Relaxed structures from a DFT study of interstitial H at the Ga core of the 90° Shockley partial in GaAs (F-43m)

They can include metastable forms and reference structures, such as a clean host or a free molecule. Learned potentials proposed many of the starting structures, and made any amorphous part.

The defect in the dipole's cell (As288Ga288H, charge +3), relaxed in r2SCAN:
577
Lattice="19.6274 -19.6999 0.0151 21.968 19.6999 -0.0305 0 0 16.0337" pbc="T T T"
As 20.418 -16.827 0.015
Ga 22.698 -15.987 0.024
As 15.677 -13.537 0.012
As 22.61 -13.533 0.013
Ga 17.995 -12.715 0.012
Ga 24.884 -12.663 0.016
As 10.979 -10.263 0.023
As 17.967 -10.254 0.004
As 24.871 -10.225 0.004
Ga 20.284 -9.436 0.003
As 27.198 -6.979 -0.002
Ga 29.504 -6.198 0.014
Ga 8.59 -6.142 0.021
As 8.5 -3.678 0.026
As 29.563 -3.743 0.008
Ga 3.803 -2.874 0.022
Ga 1.094 0.417 0.026
As 35.445 2.821 0.003
As 7.619 2.912 0.001
As 14.373 3.006 -0.001
Ga 37.754 3.705 -0.01
Ga 16.658 3.766 -0.005
As 30.6 6.099 0.029
As 16.717 6.194 0.002
As 23.584 6.164 -0.008
Ga 32.937 6.946 -0.001
Ga 19.014 6.999 -0.007
Ga 25.915 6.973 -0.002
As 12.133 9.427 -0.013
As 19.027 9.441 -0.001
As 25.947 9.434 -0.004
Ga 14.433 10.215 0.024
Ga 28.272 10.248 0.01
Ga 21.325 10.266 -0.009
As 21.282 12.719 -0.012
As 28.243 12.715 -0.004
Ga 16.691 13.466 -0.012
Ga 23.584 13.539 -0.012
As 23.471 15.994 -0.021
Ga 18.852 16.798 -0.021
As 3.44 -0.421 0.093
Ga 7.878 0.452 0.082
Ga 30.587 3.614 0.082
As 14.406 12.649 0.066
Ga 31.875 -3.017 0.212
Ga 13.885 0.629 0.256
As 32.432 -0.629 0.723
Ga 11.662 0.627 1.358
As 34.725 -0.62 1.739
As 12.248 -3.583 1.871
As 28.789 -0.476 1.941
Ga 24.344 0.43 1.917
As 10.975 2.944 1.928
As 16.979 -16.82 2.015
Ga 19.278 -15.985 2.022
As 19.164 -13.534 2.015
As 26.036 -13.495 1.998
Ga 14.468 -12.755 2.017
Ga 21.463 -12.71 2.016
As 14.465 -10.271 2.012
As 21.433 -10.256 2.007
As 28.299 -10.238 1.992
Ga 30.61 -9.495 2
Ga 9.816 -9.406 2.03
Ga 16.799 -9.446 2.009
Ga 23.731 -9.424 2.009
As 30.605 -7.073 2.006
As 16.844 -6.978 2.005
As 23.765 -6.974 2.002
As 9.829 -6.91 2.018
Ga 19.179 -6.162 2.002
Ga 26.069 -6.166 1.999
Ga 12.177 -6.075 1.952
As 5.024 -3.675 2.03
As 19.312 -3.7 1.997
As 26.164 -3.712 1.992
Ga 35.107 -3.038 2.006
Ga 21.651 -2.86 1.989
Ga 28.47 -2.932 2.007
Ga 14.689 -2.823 1.962
As 15.236 -0.411 2.002
As 21.993 -0.413 1.956
Ga 17.524 0.421 1.996
Ga 39.277 0.429 1.977
As 4.225 2.875 2.006
As 17.732 2.873 1.991
As 24.641 2.875 1.979
Ga 34.154 3.566 2.007
Ga 20.038 3.708 1.993
Ga 27.015 3.67 1.992
Ga 6.466 3.769 1.982
Ga 13.214 3.848 1.961
As 27.089 6.138 1.997
As 34.099 6.067 1.995
As 20.135 6.159 1.996
As 13.275 6.256 2.001
Ga 29.437 6.936 2.039
Ga 8.685 7.04 1.956
Ga 15.583 7 2.004
Ga 22.445 6.992 1.997
As 15.586 9.429 2.022
As 22.475 9.447 1.997
As 29.462 9.425 2.014
Ga 17.878 10.247 2.003
Ga 24.79 10.269 1.999
As 17.835 12.691 2.004
As 24.762 12.73 1.995
Ga 20.121 13.525 1.995
Ga 27.078 13.561 2.003
As 20.009 15.977 1.984
Ga 22.287 16.816 1.984
As 21.97 19.273 1.998
Ga 32.891 -6.299 2.112
Ga 7.339 -2.803 2.068
Ga 4.635 0.431 2.077
As 31.708 2.768 2.135
As 32.855 -3.871 2.238
As 7.026 -0.344 2.211
Ga 31.034 0.394 2.45
As 11.792 -0.369 3.662
Ga 11.182 -2.765 3.921
As 38.074 -0.434 3.914
Ga 27.648 0.405 3.897
Ga 35.69 0.412 3.877
As 14.305 2.884 3.935
Ga 9.834 3.845 3.926
As 9.839 6.262 3.945
As 20.436 -16.825 4.024
Ga 22.719 -15.988 4.028
As 15.672 -13.547 4.017
As 22.611 -13.54 4.019
Ga 17.992 -12.721 4.016
Ga 24.895 -12.708 4.013
As 10.98 -10.271 4.027
As 17.968 -10.262 4.011
As 24.859 -10.266 4.009
Ga 27.15 -9.463 4
Ga 13.302 -9.405 4.007
Ga 20.284 -9.441 4.01
As 20.325 -6.984 4.004
As 27.154 -7.035 4.003
As 13.325 -6.911 3.987
Ga 29.465 -6.33 4.009
Ga 22.638 -6.151 4.004
Ga 15.685 -6.139 4.005
Ga 8.672 -6.02 4.025
As 29.459 -3.918 3.997
As 36.238 -3.77 4.029
As 15.793 -3.671 3.999
As 22.76 -3.696 3.995
As 8.703 -3.504 4.029
Ga 3.789 -2.879 4.024
Ga 18.178 -2.868 4.001
Ga 25.076 -2.872 3.993
As 3.473 -0.42 4.046
As 18.585 -0.427 4.008
As 25.347 -0.42 3.965
Ga 1.139 0.424 4.01
Ga 14.087 0.427 3.959
Ga 20.922 0.427 3.993
As 28.15 2.827 4.02
As 21.164 2.877 3.993
As 35.414 2.853 3.995
As 7.57 3 3.998
Ga 16.603 3.704 3.981
Ga 23.499 3.709 3.989
Ga 37.749 3.695 3.98
As 16.69 6.15 4.002
As 23.6 6.168 3.995
Ga 32.939 6.933 4.008
Ga 12.131 7.04 3.993
Ga 18.994 6.972 3.997
Ga 25.932 6.987 3.998
As 19.017 9.419 4.002
As 12.128 9.458 4.007
As 25.971 9.457 3.999
Ga 14.441 10.203 4.033
Ga 21.316 10.255 4.001
Ga 28.302 10.293 4.009
As 21.276 12.708 3.998
As 28.308 12.78 3.999
Ga 16.691 13.482 4.016
Ga 23.577 13.532 3.996
As 23.462 15.987 3.989
Ga 18.852 16.816 3.98
Ga 30.571 3.606 4.131
As 30.596 6.092 4.071
As 14.424 12.627 4.076
Ga 31.669 -3.045 4.241
Ga 8.058 0.613 4.292
As 31.153 -0.641 4.768
Ga 10.331 0.682 5.279
As 28.85 -0.624 5.757
As 34.778 -0.485 5.925
Ga 39.244 0.418 5.927
As 10.929 2.975 5.908
Ga 13.209 3.756 5.899
As 16.956 -16.828 6.017
Ga 19.264 -15.995 6.022
As 19.154 -13.542 6.023
As 26.038 -13.491 6.03
Ga 14.505 -12.711 6.021
Ga 21.457 -12.719 6.021
As 21.426 -10.265 6.017
As 14.482 -10.242 6.008
As 28.303 -10.243 6.003
Ga 30.608 -9.476 6.029
Ga 9.817 -9.41 6.03
Ga 16.813 -9.435 6.014
Ga 23.724 -9.438 6.011
As 30.603 -7.051 6.036
As 16.853 -6.973 6.003
As 23.752 -6.991 6.01
As 9.829 -6.912 6.026
Ga 19.187 -6.161 6.008
Ga 26.056 -6.199 6.01
Ga 12.172 -6.076 6.01
As 26.126 -3.754 6.006
As 5.011 -3.701 6.017
As 19.32 -3.702 6
As 12.227 -3.576 6.012
Ga 28.426 -3.028 5.982
Ga 14.652 -2.879 6.032
Ga 21.659 -2.863 6.002
Ga 35.08 -2.947 6.016
Ga 7.32 -2.831 6.014
As 15.094 -0.429 5.999
As 21.991 -0.416 6.008
Ga 17.473 0.428 6
Ga 24.314 0.441 5.992
As 4.231 2.883 6.022
As 17.707 2.874 5.993
As 24.624 2.884 6.002
Ga 20.034 3.703 5.995
Ga 26.982 3.698 5.997
Ga 34.234 3.684 6.037
Ga 6.481 3.775 6.014
As 34.153 6.146 6.011
As 13.259 6.187 5.981
As 20.129 6.155 6.001
As 27.079 6.158 6.01
Ga 8.693 7.028 5.963
Ga 15.562 6.975 6.001
Ga 22.445 6.982 5.999
Ga 29.422 6.966 6.048
As 15.577 9.409 6.033
As 22.473 9.438 6.003
As 29.457 9.444 6.021
Ga 17.874 10.224 6.006
Ga 24.789 10.257 6.003
As 17.841 12.667 6.007
As 24.756 12.717 5.998
Ga 20.119 13.527 5.999
Ga 27.072 13.541 5.997
As 20.007 15.984 5.988
Ga 22.288 16.822 5.99
As 21.971 19.281 5.964
Ga 32.899 -6.289 6.09
As 6.817 -0.408 6.128
Ga 4.508 0.43 6.082
As 31.908 2.819 6.149
As 32.867 -3.858 6.17
Ga 32.551 0.438 6.458
As 10.448 -0.337 7.711
As 25.51 -0.421 7.933
Ga 27.905 0.417 7.892
Ga 35.93 0.386 7.88
Ga 9.833 3.831 7.903
As 20.426 -16.825 8.029
Ga 22.708 -15.985 8.028
As 15.676 -13.537 8.028
As 22.614 -13.533 8.026
Ga 17.995 -12.714 8.029
Ga 24.889 -12.668 8.017
As 10.978 -10.263 8.038
As 17.966 -10.254 8.024
As 24.873 -10.23 8.017
Ga 13.31 -9.433 8.017
Ga 20.284 -9.437 8.021
Ga 27.175 -9.429 8.008
As 13.35 -6.954 7.995
As 20.323 -6.978 8.018
As 27.199 -6.985 8.015
Ga 15.702 -6.17 8.014
Ga 22.64 -6.152 8.015
Ga 29.504 -6.199 8.033
Ga 8.607 -6.126 8.031
As 36.229 -3.798 8.002
As 8.531 -3.653 8.03
As 15.836 -3.706 8.007
As 22.765 -3.692 8.01
As 29.563 -3.744 8.025
Ga 3.808 -2.878 8.029
Ga 18.201 -2.881 8.008
Ga 25.086 -2.861 8.005
Ga 10.855 -2.795 7.955
As 18.544 -0.432 8.005
As 38.227 -0.441 7.965
Ga 1.089 0.418 8.032
Ga 20.873 0.427 7.997
Ga 14.439 0.661 8.01
As 35.444 2.821 8.019
As 7.621 2.904 8.006
As 21.147 2.873 8.004
As 28.187 2.855 7.978
As 14.293 3.034 7.979
Ga 23.483 3.713 8.004
Ga 37.753 3.706 8.005
Ga 16.649 3.753 7.998
As 30.601 6.099 8.046
As 9.834 6.244 7.968
As 16.696 6.183 8.011
As 23.586 6.166 8.009
Ga 32.937 6.946 8.016
Ga 12.137 6.994 7.985
Ga 19.006 6.987 8.007
Ga 25.918 6.977 8.015
As 12.135 9.417 8.003
As 19.019 9.431 8.014
As 25.951 9.438 8.013
Ga 14.432 10.21 8.038
Ga 21.32 10.26 8.007
Ga 28.278 10.257 8.026
As 21.279 12.714 8.004
As 28.255 12.727 8.01
Ga 16.69 13.463 8.004
Ga 23.582 13.536 8.002
As 23.473 15.992 7.994
Ga 18.85 16.795 7.995
As 3.433 -0.426 8.08
Ga 8.01 0.455 8.065
Ga 30.588 3.614 8.099
As 14.405 12.645 8.082
Ga 31.874 -3.018 8.23
As 32.432 -0.63 8.74
As 34.725 -0.622 9.756
Ga 11.05 0.671 9.8
As 12.222 -3.608 9.903
Ga 24.336 0.429 9.942
As 16.979 -16.82 10.029
Ga 19.279 -15.985 10.033
As 19.164 -13.534 10.03
As 26.032 -13.491 10.011
Ga 14.468 -12.755 10.034
Ga 21.464 -12.711 10.028
As 14.464 -10.271 10.027
As 21.435 -10.258 10.023
As 28.301 -10.248 10.01
Ga 30.612 -9.503 10.016
Ga 9.812 -9.414 10.047
Ga 16.798 -9.446 10.031
Ga 23.733 -9.428 10.023
As 30.605 -7.08 10.022
As 16.841 -6.975 10.032
As 23.767 -6.979 10.018
As 9.82 -6.918 10.035
Ga 19.178 -6.162 10.023
Ga 26.071 -6.171 10.015
Ga 12.168 -6.103 9.975
As 5.02 -3.681 10.044
As 19.309 -3.699 10.024
As 26.167 -3.716 10.009
Ga 35.107 -3.04 10.022
Ga 14.649 -2.885 9.979
Ga 21.649 -2.861 10.011
Ga 28.471 -2.933 10.025
As 28.793 -0.477 9.96
As 15.099 -0.431 10.034
As 21.977 -0.413 9.993
Ga 17.471 0.426 10.006
Ga 39.27 0.428 9.988
As 4.224 2.877 10.019
As 17.702 2.874 10.007
As 24.639 2.873 9.997
As 10.906 3.052 9.959
Ga 34.154 3.566 10.024
Ga 20.027 3.704 10.006
Ga 27.014 3.668 10.009
Ga 6.461 3.779 9.976
Ga 13.222 3.799 10.036
As 27.088 6.136 10.013
As 34.099 6.066 10.011
As 13.256 6.218 10.01
As 20.125 6.155 10.012
Ga 8.685 7.028 9.973
Ga 15.569 6.98 10.024
Ga 22.44 6.988 10.013
As 15.575 9.412 10.038
As 22.471 9.443 10.014
As 29.459 9.421 10.03
Ga 17.87 10.236 10.02
Ga 24.788 10.265 10.015
As 17.83 12.682 10.02
As 24.759 12.726 10.01
Ga 20.116 13.519 10.01
Ga 27.077 13.554 10.016
As 20.005 15.972 9.999
Ga 22.284 16.812 9.996
As 21.96 19.269 10.002
Ga 32.891 -6.303 10.129
Ga 7.34 -2.834 10.067
As 6.997 -0.369 10.13
Ga 4.596 0.431 10.055
Ga 29.436 6.933 10.056
As 31.709 2.768 10.152
As 32.855 -3.875 10.254
Ga 31.037 0.394 10.468
As 11.781 -0.446 11.831
As 38.076 -0.435 11.931
Ga 27.65 0.404 11.913
Ga 35.691 0.411 11.894
As 20.432 -16.826 12.036
Ga 22.713 -15.985 12.044
As 15.673 -13.548 12.033
As 22.608 -13.539 12.034
Ga 17.993 -12.723 12.032
Ga 24.89 -12.707 12.031
As 10.979 -10.274 12.044
As 17.969 -10.264 12.029
As 24.858 -10.266 12.025
Ga 27.152 -9.468 12.018
Ga 13.303 -9.412 12.026
Ga 20.285 -9.443 12.026
As 20.327 -6.986 12.021
As 27.156 -7.039 12.02
As 13.323 -6.919 12.009
Ga 29.466 -6.332 12.025
Ga 22.639 -6.155 12.019
Ga 15.677 -6.127 12.029
Ga 8.659 -6.05 12.048
As 29.461 -3.92 12.013
As 36.238 -3.772 12.045
As 22.761 -3.7 12.012
As 15.772 -3.649 12.033
Ga 3.782 -2.884 12.038
Ga 11.132 -2.867 11.97
Ga 18.159 -2.86 12.018
Ga 25.077 -2.875 12.008
As 3.448 -0.425 12.036
As 25.35 -0.423 11.981
Ga 1.12 0.421 12.012
Ga 20.856 0.426 12.009
As 28.15 2.826 12.036
As 14.3 2.898 12.007
As 21.147 2.872 12.007
As 35.415 2.852 12.011
As 7.534 3.058 12.039
Ga 16.613 3.708 12.021
Ga 23.488 3.704 12.002
Ga 37.751 3.694 11.995
Ga 9.815 3.852 12.012
As 16.684 6.151 12.026
As 23.593 6.163 12.011
As 9.824 6.265 11.987
Ga 32.939 6.931 12.025
Ga 12.13 7.021 12.02
Ga 18.991 6.97 12.018
Ga 25.926 6.981 12.014
As 12.127 9.443 12.021
As 19.013 9.417 12.02
As 25.966 9.45 12.015
Ga 21.313 10.252 12.018
Ga 28.297 10.282 12.027
As 21.273 12.705 12.014
As 28.295 12.769 12.017
Ga 16.689 13.479 12.032
Ga 23.574 13.528 12.012
As 23.456 15.983 12.003
Ga 18.852 16.814 11.995
As 8.666 -3.528 12.052
As 18.48 -0.411 12.054
Ga 14.078 0.461 12.063
Ga 30.572 3.605 12.147
As 30.595 6.091 12.088
Ga 14.439 10.195 12.051
As 14.422 12.621 12.092
Ga 7.68 0.662 12.238
Ga 31.67 -3.046 12.257
H 9.266 0.52 12.694
As 31.156 -0.642 12.785
Ga 10.667 0.638 13.685
As 28.853 -0.625 13.772
As 34.781 -0.484 13.943
Ga 39.247 0.417 13.945
As 16.956 -16.829 14.034
Ga 19.263 -15.997 14.039
As 19.154 -13.544 14.04
Ga 14.506 -12.713 14.038
Ga 21.457 -12.72 14.041
As 21.426 -10.267 14.034
As 14.484 -10.245 14.027
As 28.301 -10.24 14.026
Ga 30.608 -9.478 14.044
Ga 9.814 -9.417 14.048
Ga 16.812 -9.432 14.029
Ga 23.724 -9.439 14.029
As 16.853 -6.969 14.019
As 23.753 -6.992 14.026
Ga 19.186 -6.157 14.021
Ga 26.057 -6.199 14.024
Ga 12.169 -6.095 14.035
As 26.127 -3.755 14.021
As 4.991 -3.71 14.036
As 19.314 -3.699 14.01
As 12.229 -3.598 14.044
Ga 28.427 -3.028 13.998
Ga 7.297 -2.851 14.043
Ga 21.652 -2.864 14.013
Ga 35.081 -2.947 14.032
As 21.973 -0.416 14.006
Ga 24.301 0.44 13.997
As 4.208 2.882 14.043
As 17.703 2.867 14.025
As 24.618 2.882 14.015
As 10.95 3.013 13.978
Ga 20.026 3.696 14.014
Ga 26.978 3.695 14.011
Ga 13.26 3.77 14.023
As 34.153 6.145 14.028
As 13.262 6.198 14.013
As 20.125 6.15 14.02
As 27.075 6.155 14.026
Ga 8.686 7.033 14.008
Ga 15.568 6.979 14.036
Ga 22.44 6.978 14.016
As 22.469 9.434 14.02
As 29.453 9.439 14.039
Ga 17.875 10.227 14.025
Ga 24.785 10.251 14.02
As 17.842 12.669 14.024
As 24.749 12.711 14.015
Ga 20.12 13.529 14.016
Ga 27.062 13.531 14.018
As 20.007 15.985 14.004
Ga 22.288 16.823 14.007
As 21.977 19.282 13.984
As 26.026 -13.477 14.056
As 30.604 -7.052 14.051
As 9.822 -6.922 14.05
Ga 32.9 -6.29 14.106
Ga 14.64 -2.798 14.062
Ga 4.435 0.422 14.088
Ga 17.331 0.427 14.073
Ga 34.235 3.683 14.054
Ga 6.447 3.794 14.081
Ga 29.42 6.961 14.064
As 15.578 9.412 14.053
As 32.869 -3.859 14.186
As 6.726 -0.425 14.158
As 14.928 -0.34 14.193
As 31.908 2.819 14.166
Ga 32.554 0.438 14.475
As 10.163 -0.43 15.794
As 25.506 -0.42 15.938
Ga 27.903 0.417 15.904
Ga 35.934 0.387 15.899
Ga 13.312 -9.435 16.035
Ga 27.171 -9.42 16.028
As 13.355 -6.958 16.016
As 20.323 -6.977 16.03
Ga 15.702 -6.154 16.025
Ga 22.639 -6.151 16.029
As 36.231 -3.795 16.02
As 15.833 -3.693 16.014
As 22.764 -3.691 16.021
Ga 18.195 -2.873 16.019
Ga 25.084 -2.86 16.018
Ga 10.821 -2.84 15.956
As 18.545 -0.429 16.005
As 38.233 -0.439 15.986
Ga 20.867 0.427 15.998
As 21.149 2.873 16.019
As 28.185 2.855 15.993
Ga 23.482 3.711 16.019
Ga 9.854 3.815 16.013
As 9.836 6.235 15.996
Ga 12.137 7.006 16.018
